Relaxed structures from a DFT study of these cases:
- a 2-atom Ir cluster on bare α-MoO3(010)
- a single Ir adatom on bare α-MoO3(010)
- a 3-atom Ir cluster on bare α-MoO3(010)
- a 4-atom Ir cluster on bare α-MoO3(010)
- a 5-atom Ir cluster on bare α-MoO3(010)
- a 6-atom Ir cluster on bare α-MoO3(010)

They can include metastable forms and reference structures, such as a clean host or a free molecule. Learned potentials proposed many of the starting structures, and made any amorphous part.

A slab (Ir4Mo18O54), relaxed in rev-vdW-DF2 with the first 27 atoms held:
76
Lattice="11.0355 0 0 0 11.7096 0 0 0 24.7" pbc="T T F"
O 2.754 3.767 2
O 6.432 3.767 2
O 10.111 3.767 2
O 2.754 7.671 2
O 6.432 7.671 2
O 10.111 7.671 2
O 2.754 11.574 2
O 6.432 11.574 2
O 10.111 11.574 2
Mo 2.754 3.602 3.657
Mo 6.432 3.602 3.657
Mo 10.111 3.602 3.657
Mo 2.754 7.505 3.657
Mo 6.432 7.505 3.657
Mo 10.111 7.505 3.657
Mo 2.754 11.408 3.657
Mo 6.432 11.408 3.657
Mo 10.111 11.408 3.657
O 2.754 1.868 3.876
O 6.432 1.868 3.876
O 10.111 1.868 3.876
O 2.754 5.771 3.876
O 6.432 5.771 3.876
O 10.111 5.771 3.876
O 2.754 9.674 3.876
O 6.432 9.674 3.876
O 10.111 9.674 3.876
O 0.9 0.049 4.201
O 4.613 0.008 4.243
O 0.919 3.881 4.219
O 8.267 3.902 4.217
O 0.921 7.782 4.181
O 8.235 7.8 4.23
O 8.267 11.695 4.229
O 4.596 3.893 4.252
O 4.616 7.786 4.287
O 2.746 -0.001 5.8
O 10.098 7.867 5.84
O 2.713 7.696 5.949
O 0.975 9.825 5.882
O 10.114 3.822 6.07
O 2.766 3.9 6.081
O 6.426 3.941 6.12
O 10.108 11.686 6.106
O 6.454 11.669 6.162
O 0.828 5.903 6.305
O 4.62 9.794 6.281
O 8.245 2.039 6.384
O 6.507 7.793 6.445
O 0.966 1.918 6.485
O 4.584 1.925 6.512
O 8.38 5.912 6.505
Mo 0.893 8.174 6.536
Mo 0.968 0.156 6.57
Mo 4.499 0.177 6.608
Mo 0.909 4.178 6.597
O 4.569 5.957 6.604
O 8.341 9.793 6.579
Mo 8.261 0.289 6.651
Mo 8.293 4.144 6.656
Mo 4.591 4.182 6.664
Mo 4.471 8.085 6.704
Mo 8.356 8.06 6.764
O 8.33 0.172 8.332
O 4.551 3.91 8.322
O 8.313 3.961 8.327
O 0.903 4.079 8.28
O 1.249 7.306 8.408
O 4.652 11.544 8.431
O 4.566 8.198 8.523
Ir 2.662 8.748 8.526
Ir 2.733 11.42 8.494
O 0.825 0.264 8.57
O 8.434 7.911 8.612
Ir 10.382 7.85 8.575
Ir 0.516 9.99 8.575

A slab (Ir4Mo18O54), relaxed in PBEsol with the first 27 atoms held:
76
Lattice="11.0355 0 0 0 11.7096 0 0 0 24.7" pbc="T T F"
O 2.754 3.767 2
O 6.432 3.767 2
O 10.111 3.767 2
O 2.754 7.671 2
O 6.432 7.671 2
O 10.111 7.671 2
O 2.754 11.574 2
O 6.432 11.574 2
O 10.111 11.574 2
Mo 2.754 3.602 3.657
Mo 6.432 3.602 3.657
Mo 10.111 3.602 3.657
Mo 2.754 7.505 3.657
Mo 6.432 7.505 3.657
Mo 10.111 7.505 3.657
Mo 2.754 11.408 3.657
Mo 6.432 11.408 3.657
Mo 10.111 11.408 3.657
O 2.754 1.868 3.876
O 6.432 1.868 3.876
O 10.111 1.868 3.876
O 2.754 5.771 3.876
O 6.432 5.771 3.876
O 10.111 5.771 3.876
O 2.754 9.674 3.876
O 6.432 9.674 3.876
O 10.111 9.674 3.876
O 4.593 7.792 4.14
O 0.921 3.879 4.229
O 4.593 3.886 4.189
O 8.265 3.879 4.229
O 0.91 11.683 4.195
O 4.593 11.699 4.172
O 8.276 11.683 4.195
O 0.911 7.798 4.251
O 8.275 7.798 4.251
O 10.111 3.788 5.895
O 10.111 7.882 5.935
O 2.772 0 6.015
O 6.414 0 6.014
O 2.787 7.74 5.958
O 6.399 7.74 5.958
O 10.111 0.05 6.054
O 2.741 3.982 6.092
O 6.445 3.981 6.092
O 0.984 1.966 6.386
O 4.593 2.037 6.379
O 8.203 1.966 6.385
O 0.721 5.868 6.432
O 4.593 5.915 6.393
O 8.465 5.867 6.431
O 0.934 9.788 6.438
O 4.593 9.769 6.356
O 8.252 9.788 6.438
Mo 0.883 3.845 6.527
Mo 8.303 3.846 6.526
Mo 0.915 0.112 6.596
Mo 8.271 0.113 6.595
Mo 4.593 0.251 6.56
Mo 4.593 4.136 6.616
Mo 1.011 8.009 6.553
Mo 4.593 8.011 6.585
Mo 8.176 8.01 6.553
Ir 10.111 6.517 7.468
O 4.593 0.087 8.224
O 0.465 3.867 8.232
O 8.721 3.867 8.232
O 0.873 0.063 8.265
O 8.313 0.063 8.265
O 4.593 4.006 8.285
O 1.484 7.935 8.316
O 4.593 7.894 8.255
O 7.702 7.934 8.315
Ir 10.11 4.903 9.254
Ir 0.26 7.108 9.576
Ir 8.924 7.106 9.577

A slab (Ir4Mo18O54, net moment 2 μB), relaxed in rev-vdW-DF2 with the first 27 atoms held:
76
Lattice="11.0355 0 0 0 11.7096 0 0 0 24.7" pbc="T T F"
O 2.754 3.767 2
O 6.432 3.767 2
O 10.111 3.767 2
O 2.754 7.671 2
O 6.432 7.671 2
O 10.111 7.671 2
O 2.754 11.574 2
O 6.432 11.574 2
O 10.111 11.574 2
Mo 2.754 3.602 3.657
Mo 6.432 3.602 3.657
Mo 10.111 3.602 3.657
Mo 2.754 7.505 3.657
Mo 6.432 7.505 3.657
Mo 10.111 7.505 3.657
Mo 2.754 11.408 3.657
Mo 6.432 11.408 3.657
Mo 10.111 11.408 3.657
O 2.754 1.868 3.876
O 6.432 1.868 3.876
O 10.111 1.868 3.876
O 2.754 5.771 3.876
O 6.432 5.771 3.876
O 10.111 5.771 3.876
O 2.754 9.674 3.876
O 6.432 9.674 3.876
O 10.111 9.674 3.876
O 0.921 3.883 4.244
O 4.593 3.888 4.214
O 8.266 3.883 4.243
O 4.593 7.799 4.157
O 0.91 11.685 4.219
O 4.593 11.704 4.191
O 8.277 11.686 4.218
O 0.911 7.803 4.257
O 8.276 7.803 4.257
O 10.111 3.782 5.955
O 2.787 7.731 5.983
O 6.4 7.731 5.983
O 10.111 7.885 5.982
O 10.111 0.033 6.109
O 2.736 3.981 6.144
O 6.451 3.98 6.144
O 2.772 11.697 6.061
O 6.415 11.697 6.06
O 0.979 1.963 6.411
O 4.594 2.032 6.423
O 8.206 1.964 6.41
O 4.593 5.91 6.433
O 4.593 9.768 6.394
O 0.73 5.864 6.48
O 8.457 5.862 6.48
O 0.944 9.78 6.512
O 8.242 9.78 6.512
Mo 4.593 0.238 6.623
Mo 0.884 3.847 6.596
Mo 8.302 3.85 6.596
Mo 1.022 7.995 6.624
Mo 4.593 8.003 6.635
Mo 8.165 7.997 6.624
Mo 0.917 0.109 6.662
Mo 8.269 0.112 6.661
Mo 4.593 4.127 6.681
Ir 10.111 6.537 7.548
O 0.88 0.088 8.34
O 4.594 0.087 8.297
O 8.305 0.089 8.339
O 0.521 3.84 8.316
O 8.665 3.84 8.316
O 4.593 7.893 8.313
O 4.594 4.012 8.358
O 1.563 7.893 8.367
O 7.622 7.893 8.366
Ir 10.111 4.944 9.363
Ir 0.328 7.075 9.653
Ir 8.856 7.073 9.652

A slab (Ir5Mo18O54, net moment 1 μB), relaxed in r2SCAN+rVV10 with the first 27 atoms held:
77
Lattice="11.0355 0 0 0 11.7096 0 0 0 24.7" pbc="T T F"
O 2.754 3.767 2
O 6.432 3.767 2
O 10.111 3.767 2
O 2.754 7.671 2
O 6.432 7.671 2
O 10.111 7.671 2
O 2.754 11.574 2
O 6.432 11.574 2
O 10.111 11.574 2
Mo 2.754 3.602 3.657
Mo 6.432 3.602 3.657
Mo 10.111 3.602 3.657
Mo 2.754 7.505 3.657
Mo 6.432 7.505 3.657
Mo 10.111 7.505 3.657
Mo 2.754 11.408 3.657
Mo 6.432 11.408 3.657
Mo 10.111 11.408 3.657
O 2.754 1.868 3.876
O 6.432 1.868 3.876
O 10.111 1.868 3.876
O 2.754 5.771 3.876
O 6.432 5.771 3.876
O 10.111 5.771 3.876
O 2.754 9.674 3.876
O 6.432 9.674 3.876
O 10.111 9.674 3.876
O 8.271 7.779 4.129
O 8.271 3.871 4.155
O 0.917 11.696 4.208
O 4.59 11.696 4.208
O 8.271 11.688 4.2
O 0.933 3.897 4.272
O 4.573 3.896 4.272
O 0.932 7.786 4.281
O 4.576 7.786 4.282
O 6.466 7.807 5.91
O 10.079 7.813 5.909
O 2.752 0.087 6.005
O 6.462 3.868 5.984
O 10.082 3.863 5.984
O 2.754 7.727 6.048
O 6.417 11.686 6.045
O 10.127 11.682 6.045
O 2.751 3.887 6.162
O 8.276 5.904 6.316
O 1.065 9.84 6.322
O 4.444 9.842 6.321
O 0.885 2.041 6.386
O 4.622 2.038 6.384
O 8.273 1.984 6.362
O 0.854 5.913 6.421
O 4.654 5.907 6.421
O 8.272 9.826 6.36
Mo 0.881 4.175 6.477
Mo 4.623 4.168 6.479
Mo 0.898 8.128 6.483
Mo 4.611 8.129 6.481
Mo 8.271 8.068 6.538
Mo 8.27 0.238 6.59
Mo 0.914 0.298 6.56
Mo 4.591 0.293 6.562
Mo 8.271 4.162 6.564
O 0.936 0.088 8.22
O 4.575 0.089 8.221
O 8.27 4.025 8.23
O 8.273 7.862 8.191
O 0.065 8.255 8.175
O 5.441 8.257 8.174
O 8.27 0.106 8.252
O 0.781 3.94 8.274
O 4.719 3.932 8.276
Ir 1.501 7.455 9.043
Ir 4.003 7.454 9.036
Ir 1.558 5.167 9.527
Ir 3.945 5.168 9.523
Ir 2.755 6.798 11.07

A slab (Ir5Mo18O54, net moment 3 μB), relaxed in r2SCAN+rVV10 with the first 27 atoms held:
77
Lattice="11.0355 0 0 0 11.7096 0 0 0 24.7" pbc="T T F"
O 2.754 3.767 2
O 6.432 3.767 2
O 10.111 3.767 2
O 2.754 7.671 2
O 6.432 7.671 2
O 10.111 7.671 2
O 2.754 11.574 2
O 6.432 11.574 2
O 10.111 11.574 2
Mo 2.754 3.602 3.657
Mo 6.432 3.602 3.657
Mo 10.111 3.602 3.657
Mo 2.754 7.505 3.657
Mo 6.432 7.505 3.657
Mo 10.111 7.505 3.657
Mo 2.754 11.408 3.657
Mo 6.432 11.408 3.657
Mo 10.111 11.408 3.657
O 2.754 1.868 3.876
O 6.432 1.868 3.876
O 10.111 1.868 3.876
O 2.754 5.771 3.876
O 6.432 5.771 3.876
O 10.111 5.771 3.876
O 2.754 9.674 3.876
O 6.432 9.674 3.876
O 10.111 9.674 3.876
O 0.893 0.013 4.14
O 0.914 3.902 4.171
O 4.597 3.896 4.219
O 8.263 3.893 4.195
O 0.916 7.803 4.175
O 4.623 7.783 4.244
O 4.614 11.705 4.221
O 8.273 0.003 4.264
O 8.244 7.805 4.271
O 2.702 0.028 5.789
O 2.752 7.775 5.914
O 10.127 7.785 5.887
O 2.763 3.923 6.016
O 6.425 3.909 6.044
O 10.091 3.893 6.013
O 6.461 11.681 6.029
O 10.154 0.044 6.093
O 0.895 9.841 6.09
O 0.872 5.917 6.228
O 4.565 9.817 6.249
O 0.932 2.05 6.253
O 6.427 7.827 6.282
O 4.585 1.908 6.425
O 8.26 2.015 6.433
O 8.258 5.92 6.359
O 8.313 9.787 6.392
Mo 4.51 0.155 6.52
Mo 8.258 0.268 6.502
Mo 0.908 4.199 6.538
O 4.596 5.937 6.525
Mo 8.329 8.045 6.515
Mo 0.936 8.134 6.503
Mo 0.989 0.329 6.616
Mo 4.587 4.157 6.598
Mo 8.27 4.171 6.583
Mo 4.541 8.058 6.591
O 4.553 3.895 8.245
O 8.288 4.043 8.248
O 0.911 4.098 8.204
O 8.901 7.87 8.183
O 1.315 7.305 8.292
O 4.104 8.17 8.28
O 4.799 11.552 8.341
O 8.217 11.702 8.271
O 1.177 0.978 8.502
Ir 2.896 11.663 8.507
Ir 2.215 9.072 8.628
Ir 10.757 8.529 8.757
Ir 0.563 10.813 8.864
Ir 9.318 10.604 9.41

A slab (Ir5Mo18O54, net moment 1 μB), relaxed in r2SCAN+rVV10 with the first 27 atoms held:
77
Lattice="11.0355 0 0 0 11.7096 0 0 0 24.7" pbc="T T F"
O 2.754 3.767 2
O 6.432 3.767 2
O 10.111 3.767 2
O 2.754 7.671 2
O 6.432 7.671 2
O 10.111 7.671 2
O 2.754 11.574 2
O 6.432 11.574 2
O 10.111 11.574 2
Mo 2.754 3.602 3.657
Mo 6.432 3.602 3.657
Mo 10.111 3.602 3.657
Mo 2.754 7.505 3.657
Mo 6.432 7.505 3.657
Mo 10.111 7.505 3.657
Mo 2.754 11.408 3.657
Mo 6.432 11.408 3.657
Mo 10.111 11.408 3.657
O 2.754 1.868 3.876
O 6.432 1.868 3.876
O 10.111 1.868 3.876
O 2.754 5.771 3.876
O 6.432 5.771 3.876
O 10.111 5.771 3.876
O 2.754 9.674 3.876
O 6.432 9.674 3.876
O 10.111 9.674 3.876
O 4.593 3.898 4.113
O 4.593 11.706 4.107
O 0.912 7.798 4.203
O 4.593 7.795 4.192
O 8.274 7.799 4.203
O 0.894 0.003 4.252
O 8.292 0.003 4.252
O 0.902 3.912 4.262
O 8.285 3.912 4.262
O 2.788 3.94 5.897
O 6.399 3.941 5.895
O 2.803 11.678 5.891
O 6.384 11.675 5.89
O 10.11 3.802 6
O 2.721 7.792 6.047
O 6.465 7.794 6.046
O 10.11 7.874 5.995
O 10.111 0.019 6.076
O 1.034 1.998 6.298
O 4.595 2.03 6.303
O 8.15 1.999 6.296
O 4.594 5.941 6.346
O 4.592 9.776 6.335
O 0.755 5.913 6.391
O 8.429 5.912 6.39
O 0.898 9.857 6.423
O 8.288 9.858 6.424
Mo 0.948 0.273 6.518
Mo 4.594 0.276 6.519
Mo 8.239 0.274 6.518
Mo 0.93 4.193 6.471
Mo 4.593 4.172 6.537
Mo 8.256 4.193 6.471
Mo 4.592 8.04 6.591
Mo 0.906 8.105 6.576
Mo 8.279 8.106 6.575
O 1.759 0.044 8.177
O 7.427 0.045 8.177
O 4.593 0.116 8.179
O 4.593 3.993 8.192
O 1.735 4.208 8.182
O 7.45 4.208 8.181
O 0.879 7.899 8.235
O 8.306 7.897 8.234
O 4.593 7.926 8.255
Ir 0.321 3.244 8.916
Ir 8.863 3.244 8.916
Ir 0.317 0.89 9.062
Ir 8.87 0.89 9.061
Ir 10.11 2.193 10.807

A slab (Ir5Mo18O54, net moment 0.8 μB), relaxed in PBEsol with the first 27 atoms held:
77
Lattice="11.0355 0 0 0 11.7096 0 0 0 24.7" pbc="T T F"
O 2.754 3.767 2
O 6.432 3.767 2
O 10.111 3.767 2
O 2.754 7.671 2
O 6.432 7.671 2
O 10.111 7.671 2
O 2.754 11.574 2
O 6.432 11.574 2
O 10.111 11.574 2
Mo 2.754 3.602 3.657
Mo 6.432 3.602 3.657
Mo 10.111 3.602 3.657
Mo 2.754 7.505 3.657
Mo 6.432 7.505 3.657
Mo 10.111 7.505 3.657
Mo 2.754 11.408 3.657
Mo 6.432 11.408 3.657
Mo 10.111 11.408 3.657
O 2.754 1.868 3.876
O 6.432 1.868 3.876
O 10.111 1.868 3.876
O 2.754 5.771 3.876
O 6.432 5.771 3.876
O 10.111 5.771 3.876
O 2.754 9.674 3.876
O 6.432 9.674 3.876
O 10.111 9.674 3.876
O 0.898 11.703 4.119
O 0.914 3.889 4.174
O 4.598 3.882 4.22
O 8.263 3.878 4.198
O 0.915 7.789 4.163
O 4.617 11.697 4.234
O 4.626 7.771 4.283
O 8.238 7.785 4.29
O 8.269 11.702 4.296
O 2.697 0.043 5.784
O 2.724 7.756 5.906
O 10.143 7.755 5.905
O 10.182 0.036 6.016
O 2.767 3.915 6.017
O 6.417 3.904 6.045
O 10.088 3.908 6.017
O 6.443 11.674 6.044
O 0.892 9.822 6.116
O 4.565 9.807 6.224
O 0.912 2.056 6.26
O 0.899 5.914 6.253
O 8.301 9.768 6.348
Mo 8.265 0.22 6.449
O 8.247 5.91 6.398
O 6.416 7.822 6.373
Mo 4.51 0.164 6.498
O 4.581 1.914 6.457
O 8.246 1.985 6.459
Mo 0.906 4.181 6.534
O 4.585 5.938 6.496
Mo 8.323 8.015 6.508
Mo 0.925 8.11 6.504
Mo 4.537 8.056 6.519
Mo 0.974 0.328 6.606
Mo 8.265 4.139 6.587
Mo 4.585 4.16 6.585
O 4.558 3.918 8.241
O 0.906 4.067 8.204
O 8.907 7.912 8.188
O 3.945 8.158 8.183
O 8.403 11.584 8.216
O 8.293 4.005 8.255
O 4.815 11.509 8.325
O 1.126 7.301 8.36
O 1.277 0.961 8.487
Ir 2.928 11.572 8.491
Ir 2.155 9.014 8.622
Ir 10.673 8.582 8.81
Ir 0.565 10.832 8.832
Ir 9.329 10.681 9.513

A slab (Ir5Mo18O54, net moment 2.9 μB), relaxed in rev-vdW-DF2 with the first 27 atoms held:
77
Lattice="11.0355 0 0 0 11.7096 0 0 0 24.7" pbc="T T F"
O 2.754 3.767 2
O 6.432 3.767 2
O 10.111 3.767 2
O 2.754 7.671 2
O 6.432 7.671 2
O 10.111 7.671 2
O 2.754 11.574 2
O 6.432 11.574 2
O 10.111 11.574 2
Mo 2.754 3.602 3.657
Mo 6.432 3.602 3.657
Mo 10.111 3.602 3.657
Mo 2.754 7.505 3.657
Mo 6.432 7.505 3.657
Mo 10.111 7.505 3.657
Mo 2.754 11.408 3.657
Mo 6.432 11.408 3.657
Mo 10.111 11.408 3.657
O 2.754 1.868 3.876
O 6.432 1.868 3.876
O 10.111 1.868 3.876
O 2.754 5.771 3.876
O 6.432 5.771 3.876
O 10.111 5.771 3.876
O 2.754 9.674 3.876
O 6.432 9.674 3.876
O 10.111 9.674 3.876
O 0.893 0.006 4.144
O 0.914 3.901 4.188
O 4.597 3.896 4.23
O 8.264 3.889 4.2
O 0.916 7.804 4.185
O 4.614 11.706 4.238
O 8.273 0.001 4.294
O 4.625 7.784 4.252
O 8.244 7.799 4.299
O 2.703 0.021 5.818
O 2.755 7.753 5.944
O 10.139 7.78 5.922
O 10.172 0.031 6.145
O 2.764 3.925 6.051
O 6.418 3.906 6.094
O 10.092 3.888 6.056
O 6.444 11.672 6.066
O 0.916 9.831 6.157
O 0.947 2.043 6.298
O 0.88 5.92 6.274
O 4.54 9.809 6.296
O 8.254 5.904 6.415
O 6.398 7.825 6.351
O 8.301 9.767 6.421
Mo 4.514 0.164 6.55
Mo 8.259 0.214 6.546
O 4.57 1.93 6.472
O 8.257 1.991 6.507
Mo 8.327 7.997 6.549
Mo 0.907 4.183 6.585
O 4.576 5.939 6.579
Mo 4.529 8.05 6.646
Mo 0.936 8.103 6.555
Mo 0.988 0.31 6.668
Mo 4.584 4.143 6.658
Mo 8.268 4.124 6.654
O 8.932 7.858 8.226
O 4.554 3.901 8.322
O 8.298 4.04 8.332
O 0.913 4.088 8.265
O 8.261 11.639 8.333
O 1.321 7.277 8.367
O 4.128 8.167 8.362
O 4.821 11.561 8.383
O 1.181 0.96 8.567
Ir 2.913 11.648 8.572
Ir 2.233 9.048 8.704
Ir 10.757 8.498 8.832
Ir 0.57 10.799 8.964
Ir 9.313 10.582 9.523

A slab (Ir5Mo18O54, net moment 1 μB), relaxed in PBEsol with the first 27 atoms held:
77
Lattice="11.0355 0 0 0 11.7096 0 0 0 24.7" pbc="T T F"
O 2.754 3.767 2
O 6.432 3.767 2
O 10.111 3.767 2
O 2.754 7.671 2
O 6.432 7.671 2
O 10.111 7.671 2
O 2.754 11.574 2
O 6.432 11.574 2
O 10.111 11.574 2
Mo 2.754 3.602 3.657
Mo 6.432 3.602 3.657
Mo 10.111 3.602 3.657
Mo 2.754 7.505 3.657
Mo 6.432 7.505 3.657
Mo 10.111 7.505 3.657
Mo 2.754 11.408 3.657
Mo 6.432 11.408 3.657
Mo 10.111 11.408 3.657
O 2.754 1.868 3.876
O 6.432 1.868 3.876
O 10.111 1.868 3.876
O 2.754 5.771 3.876
O 6.432 5.771 3.876
O 10.111 5.771 3.876
O 2.754 9.674 3.876
O 6.432 9.674 3.876
O 10.111 9.674 3.876
O 4.593 3.892 4.108
O 4.593 11.702 4.104
O 8.29 0.001 4.25
O 0.912 7.794 4.198
O 4.593 7.792 4.181
O 8.274 7.794 4.198
O 0.896 0.001 4.25
O 0.901 3.906 4.266
O 8.285 3.906 4.265
O 2.784 3.937 5.894
O 6.403 3.937 5.894
O 2.797 11.679 5.89
O 6.389 11.679 5.89
O 10.111 3.804 5.99
O 2.723 7.799 6.037
O 6.464 7.798 6.037
O 10.111 7.86 5.99
O 10.111 0.015 6.05
O 1.022 1.989 6.319
O 4.593 2.023 6.311
O 8.164 1.989 6.319
O 4.593 5.932 6.342
O 4.593 9.775 6.341
O 0.776 5.894 6.405
O 8.41 5.894 6.405
O 0.892 9.85 6.43
O 8.294 9.85 6.429
Mo 0.943 0.242 6.507
Mo 8.243 0.242 6.506
Mo 4.593 0.254 6.515
Mo 0.928 4.161 6.462
Mo 4.593 4.152 6.529
Mo 8.258 4.161 6.462
Mo 4.593 8.023 6.579
Mo 0.906 8.083 6.567
Mo 8.28 8.083 6.566
O 1.746 0.006 8.185
O 7.441 0.006 8.185
O 4.593 0.102 8.179
O 4.593 3.99 8.19
O 1.727 4.165 8.187
O 7.458 4.165 8.187
O 0.883 7.88 8.23
O 4.593 7.904 8.247
O 8.303 7.88 8.229
Ir 0.32 3.204 8.907
Ir 8.865 3.204 8.908
Ir 0.315 0.854 9.053
Ir 8.871 0.854 9.053
Ir 10.11 2.148 10.795

A slab (Ir5Mo18O54, net moment 1 μB), relaxed in rev-vdW-DF2 with the first 27 atoms held:
77
Lattice="11.0355 0 0 0 11.7096 0 0 0 24.7" pbc="T T F"
O 2.754 3.767 2
O 6.432 3.767 2
O 10.111 3.767 2
O 2.754 7.671 2
O 6.432 7.671 2
O 10.111 7.671 2
O 2.754 11.574 2
O 6.432 11.574 2
O 10.111 11.574 2
Mo 2.754 3.602 3.657
Mo 6.432 3.602 3.657
Mo 10.111 3.602 3.657
Mo 2.754 7.505 3.657
Mo 6.432 7.505 3.657
Mo 10.111 7.505 3.657
Mo 2.754 11.408 3.657
Mo 6.432 11.408 3.657
Mo 10.111 11.408 3.657
O 2.754 1.868 3.876
O 6.432 1.868 3.876
O 10.111 1.868 3.876
O 2.754 5.771 3.876
O 6.432 5.771 3.876
O 10.111 5.771 3.876
O 2.754 9.674 3.876
O 6.432 9.674 3.876
O 10.111 9.674 3.876
O 4.593 3.897 4.123
O 4.593 11.707 4.116
O 0.912 7.798 4.213
O 4.593 7.794 4.204
O 8.274 7.797 4.213
O 0.894 0.004 4.266
O 8.292 0.004 4.266
O 0.9 3.908 4.283
O 8.286 3.907 4.283
O 2.783 3.93 5.929
O 6.403 3.93 5.929
O 2.799 11.668 5.924
O 6.387 11.668 5.924
O 10.111 3.782 6.037
O 10.111 7.854 6.028
O 10.111 0.022 6.1
O 2.72 7.787 6.087
O 6.466 7.787 6.087
O 4.593 2.015 6.344
O 1.032 1.986 6.373
O 8.154 1.986 6.373
O 0.766 5.894 6.44
O 4.593 5.923 6.398
O 8.42 5.894 6.44
O 4.593 9.767 6.39
Mo 0.931 4.154 6.514
Mo 8.255 4.154 6.513
O 0.891 9.845 6.47
O 8.296 9.845 6.47
Mo 0.948 0.231 6.564
Mo 4.593 0.239 6.573
Mo 8.238 0.231 6.563
Mo 4.593 4.131 6.59
Mo 4.593 8.007 6.648
Mo 0.903 8.07 6.63
Mo 8.283 8.07 6.63
O 4.593 0.115 8.247
O 1.73 4.189 8.247
O 7.456 4.189 8.247
O 1.751 11.692 8.246
O 7.435 11.692 8.246
O 4.593 3.966 8.259
O 0.872 7.883 8.304
O 4.593 7.907 8.325
O 8.314 7.883 8.303
Ir 0.328 3.215 8.996
Ir 8.858 3.216 8.996
Ir 0.323 0.842 9.141
Ir 8.863 0.842 9.141
Ir 10.111 2.148 10.894

A slab (Ir6Mo18O54), relaxed in r2SCAN+rVV10 with the first 27 atoms held:
78
Lattice="11.0355 0 0 0 11.7096 0 0 0 24.7" pbc="T T F"
O 2.754 3.767 2
O 6.432 3.767 2
O 10.111 3.767 2
O 2.754 7.671 2
O 6.432 7.671 2
O 10.111 7.671 2
O 2.754 11.574 2
O 6.432 11.574 2
O 10.111 11.574 2
Mo 2.754 3.602 3.657
Mo 6.432 3.602 3.657
Mo 10.111 3.602 3.657
Mo 2.754 7.505 3.657
Mo 6.432 7.505 3.657
Mo 10.111 7.505 3.657
Mo 2.754 11.408 3.657
Mo 6.432 11.408 3.657
Mo 10.111 11.408 3.657
O 2.754 1.868 3.876
O 6.432 1.868 3.876
O 10.111 1.868 3.876
O 2.754 5.771 3.876
O 6.432 5.771 3.876
O 10.111 5.771 3.876
O 2.754 9.674 3.876
O 6.432 9.674 3.876
O 10.111 9.674 3.876
O 4.607 7.803 4.138
O 0.888 11.705 4.149
O 4.611 0.02 4.214
O 0.915 3.886 4.19
O 4.595 3.901 4.221
O 8.265 3.894 4.192
O 0.903 7.791 4.23
O 8.274 0.01 4.276
O 8.28 7.817 4.26
O 2.7 0.005 5.799
O 2.841 7.742 5.847
O 6.438 0.006 6.029
O 2.765 3.911 6.033
O 6.419 3.904 6.039
O 10.098 3.876 6.013
O 6.366 7.809 5.992
O 10.113 7.784 6.092
O 0.931 9.767 6.186
O 4.592 9.872 6.153
O 10.157 11.696 6.156
O 0.939 1.979 6.335
O 0.88 5.885 6.27
O 8.27 5.93 6.282
O 8.188 9.802 6.344
O 4.565 1.964 6.398
O 8.281 2.046 6.366
Mo 4.502 0.235 6.499
Mo 8.249 0.313 6.479
Mo 8.268 4.206 6.549
O 4.596 5.957 6.531
Mo 4.583 8.162 6.529
Mo 0.905 4.158 6.552
Mo 4.585 4.21 6.593
Mo 1.047 8.037 6.569
Mo 8.308 8.081 6.556
Mo 0.979 0.246 6.673
O 4.57 3.914 8.236
O 0.891 4.048 8.219
O 8.289 4.088 8.216
O 1.895 7.166 8.191
O 7.622 7.603 8.236
O 8.258 0.139 8.278
O 4.519 8.281 8.29
O 4.841 11.616 8.311
Ir 2.598 9.037 8.486
Ir 2.943 11.633 8.514
O 1.168 0.831 8.57
Ir 0.278 8.177 8.944
Ir 0.655 10.631 8.927
Ir 9.052 8.613 9
Ir 9.363 10.899 9.483

A slab (Ir6Mo18O54, net moment 2 μB), relaxed in r2SCAN+rVV10 with the first 27 atoms held:
78
Lattice="11.0355 0 0 0 11.7096 0 0 0 24.7" pbc="T T F"
O 2.754 3.767 2
O 6.432 3.767 2
O 10.111 3.767 2
O 2.754 7.671 2
O 6.432 7.671 2
O 10.111 7.671 2
O 2.754 11.574 2
O 6.432 11.574 2
O 10.111 11.574 2
Mo 2.754 3.602 3.657
Mo 6.432 3.602 3.657
Mo 10.111 3.602 3.657
Mo 2.754 7.505 3.657
Mo 6.432 7.505 3.657
Mo 10.111 7.505 3.657
Mo 2.754 11.408 3.657
Mo 6.432 11.408 3.657
Mo 10.111 11.408 3.657
O 2.754 1.868 3.876
O 6.432 1.868 3.876
O 10.111 1.868 3.876
O 2.754 5.771 3.876
O 6.432 5.771 3.876
O 10.111 5.771 3.876
O 2.754 9.674 3.876
O 6.432 9.674 3.876
O 10.111 9.674 3.876
O 0.893 3.899 4.188
O 4.607 3.891 4.191
O 0.901 7.806 4.175
O 4.601 7.843 4.196
O 0.919 11.698 4.183
O 4.599 11.705 4.213
O 8.265 11.695 4.204
O 8.276 3.905 4.262
O 8.273 7.8 4.276
O 2.753 3.857 5.82
O 2.783 7.921 5.831
O 6.376 7.801 5.902
O 6.4 3.876 6.048
O 2.78 11.665 6.042
O 10.111 11.705 5.993
O 6.428 0.017 6.051
O 10.132 3.885 6.12
O 1.021 5.916 6.1
O 4.54 5.91 6.128
O 10.132 7.743 6.093
O 0.841 9.792 6.248
O 0.95 1.98 6.264
O 8.309 2.012 6.331
O 8.117 5.898 6.33
O 8.351 9.778 6.347
Mo 4.588 8.108 6.406
Mo 0.918 0.259 6.533
Mo 8.284 0.285 6.547
O 4.543 2.057 6.455
Mo 4.546 4.233 6.506
Mo 8.256 8.055 6.543
O 4.645 9.838 6.47
Mo 4.59 0.311 6.607
Mo 0.971 4.216 6.553
Mo 8.277 4.17 6.624
Mo 0.963 8.08 6.628
O 4.229 7.619 8.055
O 0.884 0.113 8.198
O 8.314 0.101 8.208
O 7.398 8.131 8.197
O 4.587 0.123 8.264
O 7.729 3.628 8.299
O 1.758 8.719 8.334
O 1.139 3.351 8.388
O 4.806 4.304 8.351
Ir 2.892 4.297 8.496
Ir 2.423 6.833 8.576
Ir 0.513 5.203 8.818
Ir 8.892 7.137 8.874
Ir 9.117 4.79 8.981
Ir 0.105 7.668 8.968
